Relaxed point defects in Mg2OsH6 (Fm-3m)

Each is one defect in a periodic cell, named by the atoms that it adds and removes. Nearby atoms may have rearranged, and its site needn't be the most stable one. Unless it was free, the lattice is the bulk crystal's, which may come from another functional.

Li in place of one Mg atom (H78LiMg25Os13, charge +3), loosely relaxed in r2SCAN:
117
Lattice="9.9655 -3.3218 0 0 -9.9655 -3.3218 -3.3218 0 -9.9655" pbc="T T T"
Os -3.157 -9.959 -13.081
H -0.122 -8.507 -12.403
H 0.195 -10.395 -12.238
Mg 1.946 -8.221 -11.654
Li -2.06 -7.784 -11.682
H 3.252 -9.979 -11.59
H -2.104 -9.769 -11.619
Mg 5.056 -8.283 -11.554
Mg 4.925 -11.467 -11.46
H 6.554 -9.804 -11.547
H 0.004 -6.298 -11.502
Os -0.34 -9.588 -10.933
H -0.717 -8.138 -10.247
H 1.071 -9.406 -10.104
H 5.214 -3.355 -10.132
H -1.65 -3.426 -9.978
Os 0.044 -3.391 -9.974
H 1.732 -3.375 -9.992
H 3.211 -11.588 -9.941
H 6.611 -11.571 -9.94
H 4.87 -9.924 -9.87
Os 6.557 -9.872 -9.856
H 3.369 -8.313 -9.887
H 1.688 -6.65 -9.929
Os 3.379 -6.619 -9.907
H 5.068 -6.599 -9.889
H -1.721 -6.514 -9.866
H 3.397 -4.928 -9.915
H 6.583 -8.193 -9.839
H 0.048 -5.058 -9.752
H 6.782 -5.002 -9.749
H -1.019 -9.88 -9.434
H 5.941 -3.271 -8.358
Mg 1.748 -1.733 -8.444
Mg 5.014 -11.616 -8.281
H 3.235 -10.032 -8.325
Mg -1.797 -8.191 -8.309
H 0.058 -6.809 -8.324
Mg -1.64 -5.05 -8.266
Mg 1.66 -4.962 -8.277
H 3.336 -3.337 -8.275
H 0.072 -3.21 -8.287
Mg -1.68 -1.982 -8.35
H 6.578 -9.932 -8.173
Mg 5.018 -8.318 -8.248
H 6.66 -6.713 -8.246
H 3.364 -6.582 -8.217
Mg 4.944 -5.074 -8.152
Mg 1.85 -8.144 -8.146
H -0.112 -1.177 -7.099
H 8.32 -10.017 -6.673
H 3.359 -8.301 -6.671
H 0.018 -5.016 -6.694
H 6.696 -11.618 -6.625
H 1.617 -9.969 -6.585
Os 3.31 -9.984 -6.631
H 5.002 -9.987 -6.624
H 0.042 -8.405 -6.582
Os 0.04 -6.71 -6.631
H 1.732 -6.657 -6.558
H 4.985 -6.693 -6.558
Os 6.677 -6.655 -6.559
H 6.677 -4.956 -6.622
H 1.593 -3.318 -6.611
Os 3.287 -3.317 -6.583
H 6.697 -8.341 -6.549
H 3.326 -5.013 -6.542
H -1.591 -3.312 -6.55
H 4.976 -3.306 -6.546
Mg 5.037 -11.658 -4.986
Mg 8.31 -11.564 -5.014
H 6.804 -9.995 -5.004
Mg 8.358 -8.344 -4.953
Mg 1.653 -5.034 -4.953
H 0.032 -3.254 -4.997
H 6.671 -3.341 -4.997
H 3.39 -9.891 -4.943
Mg 5.043 -8.372 -4.949
Mg 1.73 -8.259 -4.948
H 6.617 -6.669 -4.873
H 0.008 -6.635 -4.94
Mg 5.001 -5.004 -4.938
H 3.352 -3.345 -4.895
H -0.036 -10.016 -4.752
H 3.401 -7.069 -4.819
Mg 8.137 -5.15 -4.789
Mg 1.889 -1.874 -4.743
H 1.666 -9.996 -3.812
H 3.401 -5.132 -3.57
H 5.056 -10.011 -3.473
H 6.788 -11.692 -3.317
Os 6.734 -9.997 -3.32
H 6.744 -8.307 -3.335
H 8.312 -6.648 -3.281
H 0.011 -4.977 -3.315
H 1.72 -3.398 -3.262
Os 0.032 -3.291 -3.3
H 5.013 -3.331 -3.283
Os 6.705 -3.341 -3.301
H 8.402 -3.335 -3.33
H 0.041 -1.592 -3.277
H 8.415 -9.965 -3.201
H 0.099 -8.278 -3.221
H 5.04 -6.774 -3.167
Os 3.349 -6.715 -3.154
H 1.657 -6.62 -3.23
H 6.641 -5.03 -3.25
H 3.364 -1.709 -3.202
H 3.361 -3.568 -1.69
Mg 1.772 -1.773 -1.665
H 6.734 -6.625 -1.63
Mg 8.297 -5.055 -1.644
Mg 1.669 -5.011 -1.562
Mg 5.007 -5.013 -1.586
H 0.032 -3.327 -1.607
H 6.721 -3.334 -1.611
H 3.356 -1.722 -0.239

Li in place of one Mg atom (H78LiMg25Os13, atomic moments summing to 0.8 μB), loosely relaxed in r2SCAN:
117
Lattice="9.9655 -3.3218 0 0 -9.9655 -3.3218 -3.3218 0 -9.9655" pbc="T T T"
Li -1.696 -8.239 -11.664
Mg 1.651 -8.234 -11.665
Mg 5.062 -11.628 -11.635
H 3.372 -9.98 -11.618
H 6.687 -9.986 -11.628
Mg 4.982 -8.321 -11.621
H -0.027 -6.666 -11.625
H -0.125 -9.892 -11.524
H 1.697 -9.979 -10.35
H -1.557 -9.889 -10.082
H 3.341 -11.613 -9.977
H 6.668 -11.633 -9.976
H 4.939 -9.959 -9.993
H 3.295 -8.319 -9.982
H 6.639 -8.256 -9.968
H 1.628 -6.606 -9.995
Os 3.314 -6.63 -9.975
H 5.001 -6.648 -9.956
H -0.008 -4.995 -9.985
H 6.627 -5.038 -9.974
H 3.324 -4.944 -9.969
H -1.683 -3.314 -9.996
Os 0.004 -3.308 -9.962
H 4.943 -3.314 -9.96
Os 0.099 -9.989 -9.867
Os 6.624 -9.942 -9.939
H 0.104 -8.307 -9.867
H -1.65 -6.653 -9.942
H 1.691 -3.333 -9.948
H 0.013 -1.617 -9.948
H 3.411 -9.976 -8.369
Mg 5.003 -11.638 -8.344
H -0.382 -9.969 -8.27
H 6.594 -9.944 -8.252
Mg 4.993 -8.288 -8.338
Mg -1.695 -8.227 -8.315
Mg 1.688 -8.214 -8.267
H 0.009 -6.605 -8.33
H 3.313 -6.626 -8.286
H 6.666 -6.636 -8.334
Mg -1.668 -4.972 -8.314
Mg 1.664 -4.975 -8.308
Mg 4.998 -4.969 -8.32
H -0.024 -3.326 -8.275
H 3.363 -3.329 -8.343
H 6.698 -3.314 -8.298
Mg 1.722 -1.721 -8.341
Mg -1.677 -1.649 -8.328
Os 3.271 -9.97 -6.689
H 8.274 -9.937 -6.651
H -0.024 -8.321 -6.662
H 3.302 -8.283 -6.68
H 4.968 -6.619 -6.676
H 3.327 -5.022 -6.661
H 1.647 -3.34 -6.675
Os 3.334 -3.335 -6.658
H 6.649 -11.592 -6.642
H 4.956 -9.982 -6.624
H 6.618 -8.322 -6.648
H 1.684 -6.653 -6.615
Os -0.004 -6.633 -6.643
Os 6.656 -6.635 -6.646
H 0.019 -4.947 -6.63
H 6.683 -4.945 -6.644
H -1.623 -3.342 -6.629
H 5.023 -3.341 -6.637
H 0.044 -1.709 -6.597
H 1.595 -9.941 -6.512
Mg 4.987 -11.641 -4.99
Mg 8.311 -11.642 -4.983
H -0.02 -9.974 -5.03
H 3.384 -9.967 -5.004
H 6.589 -9.961 -5.025
Mg 4.981 -8.28 -4.977
Mg 8.304 -8.323 -4.986
H -0.016 -6.654 -4.956
H 3.349 -6.647 -5.037
H 6.634 -6.647 -4.959
Mg 1.672 -5.02 -4.977
Mg 4.979 -4.987 -4.987
H 0.016 -3.371 -5.006
H 3.324 -3.348 -4.969
H 6.711 -3.315 -5.021
Mg 1.638 -8.298 -4.907
Mg 8.28 -5.05 -4.941
Mg 1.703 -1.789 -4.943
H 8.324 -9.987 -3.362
H 4.954 -3.296 -3.386
H 6.638 -11.657 -3.343
H 1.678 -9.975 -3.332
H 4.946 -9.954 -3.286
Os 6.636 -9.97 -3.335
H 0.03 -8.305 -3.303
H 3.308 -8.321 -3.312
H 6.656 -8.282 -3.323
H 1.662 -6.653 -3.333
H 8.274 -6.665 -3.329
Os 3.352 -6.629 -3.349
H 5.038 -6.637 -3.318
H -0.009 -5.038 -3.308
H 6.634 -5.002 -3.329
H 3.337 -4.943 -3.328
Os -0.005 -3.352 -3.32
H 1.683 -3.372 -3.279
Os 6.642 -3.314 -3.331
H 8.324 -3.33 -3.271
H 0.003 -1.663 -3.328
H 3.265 -1.692 -3.35
H 6.665 -6.627 -1.696
Mg 1.658 -5.055 -1.662
Mg 4.972 -4.977 -1.679
Mg 8.308 -4.978 -1.65
H 3.336 -3.303 -1.686
H -0.025 -3.344 -1.633
H 6.595 -3.322 -1.645
Mg 1.624 -1.683 -1.644
Os 9.951 -3.351 -0.023

Li in place of one Mg atom (H78LiMg25Os13, charge +2, atomic moments summing to 0.7 μB), loosely relaxed in r2SCAN:
117
Lattice="9.9655 -3.3218 0 0 -9.9655 -3.3218 -3.3218 0 -9.9655" pbc="T T T"
H -2.096 -9.852 -12.052
H 0.027 -10.611 -11.809
H -0.052 -8.452 -11.848
Mg 1.99 -8.193 -11.659
Li -1.991 -7.955 -11.652
H 3.356 -9.949 -11.598
H 6.59 -9.884 -11.583
Mg 5.079 -8.284 -11.577
Mg 4.952 -11.508 -11.526
H 0.018 -6.262 -11.503
Os -0.056 -9.735 -10.416
H 1.569 -9.776 -10.139
H 5.037 -3.33 -10.091
H 3.275 -11.593 -9.983
H 6.636 -11.614 -9.962
H 1.688 -6.634 -9.958
H -1.67 -3.392 -9.983
Os 0.02 -3.351 -9.973
H 1.709 -3.329 -9.981
H 4.913 -9.936 -9.899
Os 6.599 -9.916 -9.889
H 3.386 -8.305 -9.894
H 6.624 -8.232 -9.875
H -1.672 -6.623 -9.918
Os 3.381 -6.614 -9.921
H 5.066 -6.609 -9.89
H 6.698 -5.016 -9.898
H 3.377 -4.927 -9.93
Os -3.279 -0.008 -9.9
H 0.044 -5.022 -9.796
H -1.401 -9.892 -9.451
H 0.018 -8.344 -9.481
H 3.275 -10.031 -8.351
H 6.064 -3.314 -8.367
Mg -1.679 -1.871 -8.352
Mg 1.741 -1.724 -8.392
Mg 4.997 -11.625 -8.29
Mg 4.999 -8.319 -8.277
Mg -1.734 -8.194 -8.283
Mg 1.711 -8.238 -8.271
H 6.654 -6.679 -8.283
H 0.042 -6.595 -8.29
Mg -1.647 -5.016 -8.285
Mg 1.66 -4.971 -8.278
H 3.352 -3.353 -8.295
H 0.036 -3.222 -8.28
H 6.616 -9.949 -8.205
H 3.323 -6.595 -8.236
Mg 4.93 -5.062 -8.208
Os 3.3 -9.97 -6.661
H 0.013 -8.343 -6.672
H 3.318 -8.287 -6.737
H 6.677 -4.932 -6.654
H 6.648 -11.607 -6.638
H 1.603 -9.957 -6.643
H 4.99 -9.972 -6.644
H 8.304 -9.951 -6.64
H 6.667 -8.316 -6.582
H 4.974 -6.656 -6.582
Os 0.027 -6.646 -6.608
H 1.719 -6.64 -6.579
Os 6.667 -6.629 -6.597
H 0.024 -4.957 -6.596
H -1.603 -3.305 -6.592
H 1.607 -3.301 -6.634
Os 3.3 -3.318 -6.604
H 4.986 -3.324 -6.566
H 3.316 -5.013 -6.537
H 0.09 -1.275 -6.453
Mg 4.997 -11.634 -4.987
Mg 8.295 -11.569 -5.002
H 6.704 -9.985 -5.012
H 3.353 -9.869 -4.97
Mg 5.031 -8.36 -4.984
Mg 8.344 -8.308 -4.968
Mg 1.688 -8.247 -5.008
Mg 1.647 -4.997 -4.963
Mg 5.017 -4.992 -4.956
H 0.029 -3.291 -5.017
H 6.609 -3.333 -5.001
H -0.182 -9.977 -4.908
H 0.01 -6.679 -4.916
H 6.639 -6.63 -4.908
Mg 8.217 -5.046 -4.887
H 3.316 -3.29 -4.915
Mg 1.769 -1.74 -4.897
H 3.384 -7.147 -4.792
H 1.574 -9.989 -3.889
H 3.38 -5.162 -3.597
H 5.002 -9.941 -3.364
H 6.759 -8.281 -3.355
H 8.364 -3.305 -3.368
H 6.694 -11.661 -3.323
Os 6.696 -9.969 -3.324
H 8.382 -9.984 -3.28
H 0.022 -8.288 -3.261
H 8.309 -6.628 -3.323
H 0.016 -4.986 -3.311
H 6.656 -5.02 -3.279
H 1.721 -3.368 -3.315
Os 0.03 -3.297 -3.326
H 4.976 -3.347 -3.276
Os 6.667 -3.33 -3.312
H 0.024 -1.6 -3.335
H 1.66 -6.702 -3.204
H 5.045 -6.738 -3.175
H 3.336 -1.696 -3.248
Os 3.352 -6.724 -3.141
Mg 8.306 -5.023 -1.657
H 3.342 -3.505 -1.692
Mg 1.745 -1.771 -1.718
H 6.765 -6.612 -1.646
Mg 1.669 -5.035 -1.581
Mg 5.014 -4.982 -1.596
H 0.031 -3.314 -1.635
H 6.707 -3.314 -1.623
H 3.307 -1.67 -0.199
